Relaxed structures from a DFT study of one Pt atom on free-standing pristine monolayer 1T-HfSe2

They can include metastable forms and reference structures, such as a clean host or a free molecule. Learned potentials proposed many of the starting structures, and made any amorphous part.

A slab (16 Hf, 1 Pt and 32 Se atoms), relaxed in r2SCAN+rVV10:
49
Lattice="15.019 0 0 -7.5095 13.0068 0 0 0 17" pbc="T T F"
Se 1.06 2.793 6.543
Se 4.754 2.765 6.617
Se -0.95 6.001 6.674
Se 2.864 6.025 6.653
Se 6.636 6.001 6.713
Se 10.348 5.966 6.737
Se -2.837 9.223 6.701
Se 0.953 9.258 6.703
Se -4.762 12.446 6.742
Se -0.913 12.462 6.705
Se 8.489 2.706 6.782
Se 12.12 2.676 6.78
Se 8.451 9.286 6.804
Se 4.716 9.353 6.849
Se 6.553 12.399 6.759
Se 2.938 12.497 6.912
Hf -0.81 1.801 7.967
Hf 2.955 1.681 8.119
Hf 6.601 1.655 8.246
Hf 4.716 4.948 8.233
Hf 0.998 4.975 8.19
Hf -0.924 8.141 8.243
Hf -2.85 11.392 8.235
Hf -2.818 4.946 8.304
Hf 8.456 4.94 8.316
Hf -4.708 8.203 8.294
Hf 2.871 8.206 8.261
Hf 6.588 8.18 8.278
Hf 0.899 11.374 8.292
Hf 10.275 1.634 8.439
Hf 8.334 11.522 8.468
Hf 4.703 11.525 8.647
Se -0.853 3.771 9.715
Se 2.843 3.819 9.729
Se 4.663 0.584 9.767
Se 6.562 3.813 9.807
Se 0.927 7.037 9.79
Se 4.69 7.038 9.822
Se -2.777 7.067 9.838
Se -0.959 10.308 9.824
Se 8.295 0.54 9.876
Se 10.37 3.857 9.885
Se 8.469 7.055 9.868
Se 2.715 10.206 9.917
Se -4.634 10.302 9.86
Pt 13.828 0.36 10.019
Se 1.228 0.599 9.984
Se 6.624 10.181 10.004
Se 11.495 0.327 10.457

A slab (16 Hf, 1 Pt and 32 Se atoms), relaxed in r2SCAN+rVV10:
49
Lattice="15.019 0 0 -7.5095 13.0068 0 0 0 17" pbc="T T F"
Se 4.723 2.729 6.711
Se 8.491 2.727 6.707
Se 6.606 5.994 6.708
Se 0.915 2.715 6.833
Se 12.305 2.717 6.833
Se -0.902 5.983 6.809
Se 2.817 6.002 6.776
Se 10.395 6.004 6.775
Se -2.781 9.236 6.809
Se 0.978 9.238 6.809
Se 4.712 9.298 6.83
Se 8.504 9.3 6.834
Se -4.703 12.444 6.834
Se -0.905 12.448 6.776
Se 2.898 12.441 6.83
Se 6.605 12.486 6.851
Hf 10.339 1.656 8.249
Hf 6.602 1.642 8.281
Hf 2.862 1.655 8.261
Hf 4.72 4.904 8.281
Hf 8.498 4.911 8.279
Hf 6.602 8.133 8.253
Hf -2.784 4.897 8.366
Hf 0.982 4.903 8.366
Hf -0.907 8.148 8.358
Hf -4.661 8.152 8.366
Hf 2.853 8.153 8.364
Hf -2.773 11.409 8.366
Hf 0.974 11.406 8.364
Hf -0.903 1.629 8.484
Hf -6.552 11.415 8.483
Hf 4.753 11.418 8.487
Se 6.607 3.816 9.818
Se 4.758 0.597 9.86
Se 8.465 0.601 9.855
Se 2.894 3.824 9.86
Se 10.32 3.82 9.855
Se 4.75 7.032 9.856
Se 8.468 7.029 9.857
Se -2.778 7.069 9.92
Se 0.976 7.068 9.92
Se -0.902 10.321 9.92
Se -0.904 3.845 9.956
Se -4.633 10.304 9.956
Se 2.824 10.304 9.955
Se 1.203 0.695 10.066
Se 12.015 0.69 10.061
Se 6.604 10.064 10.061
Pt 6.611 12.491 10.293

A slab (16 Hf, 1 Pt and 32 Se atoms), relaxed in r2SCAN+rVV10:
49
Lattice="15.019 0 0 -7.5095 13.0068 0 0 0 17" pbc="T T F"
Se 8.423 9.09 6.543
Se 6.551 5.906 6.619
Se 8.412 2.659 6.715
Se 10.319 5.912 6.655
Se -0.944 5.952 6.706
Se 2.763 5.966 6.708
Se -2.813 9.229 6.676
Se 0.921 9.252 6.704
Se 4.673 9.307 6.744
Se -0.982 12.469 6.739
Se 4.634 2.702 6.784
Se 2.839 12.452 6.805
Se 6.484 12.537 6.758
Se -4.714 12.582 6.778
Se 0.868 2.614 6.914
Se 12.277 2.644 6.851
Hf 8.501 11.21 7.961
Hf 6.511 8.006 8.12
Hf 8.461 4.848 8.235
Hf 4.666 4.861 8.248
Hf -0.973 8.135 8.246
Hf 10.342 8.056 8.191
Hf 2.803 8.177 8.238
Hf 6.583 1.613 8.319
Hf 10.323 1.611 8.28
Hf 12.205 4.817 8.263
Hf 0.915 4.939 8.295
Hf -2.791 11.373 8.307
Hf 0.973 11.383 8.297
Hf 2.809 1.689 8.441
Hf 4.836 11.432 8.47
Hf -0.858 1.57 8.648
Se 8.419 7.035 9.73
Se -4.795 10.26 9.714
Se 6.554 3.817 9.81
Se 10.282 3.825 9.824
Se -2.855 7.084 9.792
Se 0.921 7.082 9.827
Se 4.709 7.076 9.768
Se -0.977 10.277 9.841
Se 4.688 0.497 9.887
Se 8.409 0.545 9.87
Se -1.005 3.95 9.92
Se 2.854 3.952 9.878
Se 2.753 10.268 9.863
Se 12.037 0.578 10.006
Se 6.435 10.043 9.988
Pt 7.445 12.256 10.015
Se 1.071 1.286 10.457

A slab (16 Hf, 1 Pt and 32 Se atoms), relaxed in r2SCAN+rVV10:
49
Lattice="15.019 0 0 -7.5095 13.0068 0 0 0 17" pbc="T T F"
Se 6.435 11.722 6.543
Pt 0.063 0.752 6.982
Se 1.068 2.965 7.015
Se -4.535 12.432 6.992
Se 4.753 2.741 7.137
Se 4.653 9.057 7.122
Se 8.51 9.057 7.08
Se -0.903 12.465 7.129
Se 2.819 12.511 7.114
Se 8.485 2.731 7.16
Se 2.797 5.933 7.231
Se 6.585 5.926 7.173
Se 10.361 5.924 7.208
Se -2.778 9.183 7.175
Se 0.951 9.193 7.191
Se 12.301 2.75 7.284
Se -0.913 5.975 7.27
Hf 8.361 11.438 8.352
Hf 2.67 1.576 8.533
Hf 4.693 11.32 8.562
Hf 6.536 1.629 8.702
Hf 10.299 1.635 8.693
Hf 6.589 8.07 8.706
Hf -4.699 8.193 8.737
Hf -2.818 11.401 8.717
Hf 0.921 11.396 8.682
Hf 4.7 4.831 8.762
Hf 8.478 4.876 8.755
Hf -2.838 4.953 8.809
Hf 2.839 8.147 8.75
Hf -0.956 8.161 8.765
Hf 0.992 5.004 8.88
Hf -0.993 1.802 9.034
Se -4.769 10.364 10.149
Se 6.638 10.395 10.087
Se 12.223 0.429 10.22
Se 1.02 0.471 10.24
Se 4.667 0.557 10.194
Se 2.872 10.307 10.216
Se 8.489 0.541 10.26
Se 2.832 3.703 10.257
Se 6.585 3.757 10.296
Se 10.32 3.78 10.324
Se 4.742 7.043 10.293
Se -2.813 7.096 10.345
Se 8.449 7.057 10.294
Se -0.907 10.351 10.284
Se 0.955 7.103 10.381
Se -0.917 3.918 10.457

A slab (16 Hf and 32 Se atoms), relaxed in r2SCAN+rVV10:
48
Lattice="15.019 0 0 -7.5095 13.0068 0 0 0 17" pbc="T T F"
Se 0.938 2.736 6.941
Se 4.698 2.738 6.945
Se 8.448 2.736 6.947
Se 12.203 2.737 6.943
Se -0.935 5.99 6.943
Se 2.82 5.99 6.946
Se 6.576 5.99 6.948
Se 10.328 5.988 6.946
Se -2.816 9.238 6.946
Se 0.941 9.241 6.948
Se 4.693 9.239 6.948
Se 8.45 9.239 6.946
Se -4.689 12.492 6.942
Se -0.935 12.491 6.947
Se 2.819 12.492 6.948
Se 6.572 12.49 6.943
Hf -0.928 1.657 8.497
Hf 2.822 1.651 8.496
Hf 6.582 1.659 8.504
Hf 10.334 1.651 8.503
Hf -2.816 4.903 8.499
Hf 0.942 4.91 8.497
Hf 4.692 4.902 8.5
Hf 8.452 4.909 8.503
Hf -4.681 8.161 8.503
Hf -0.93 8.155 8.5
Hf 2.828 8.161 8.505
Hf 6.579 8.154 8.503
Hf -6.571 11.405 8.497
Hf -2.812 11.413 8.5
Hf 0.938 11.407 8.503
Hf 4.697 11.412 8.504
Se 0.94 0.571 10.052
Se 4.691 0.568 10.055
Se 8.451 0.569 10.058
Se 12.204 0.569 10.056
Se -0.935 3.819 10.052
Se 2.819 3.82 10.053
Se 6.573 3.82 10.058
Se 10.331 3.822 10.057
Se -2.814 7.072 10.056
Se 0.938 7.07 10.056
Se 4.695 7.072 10.058
Se 8.449 7.071 10.059
Se -4.692 10.324 10.056
Se -0.936 10.324 10.057
Se 2.819 10.324 10.059
Se 6.576 10.326 10.056
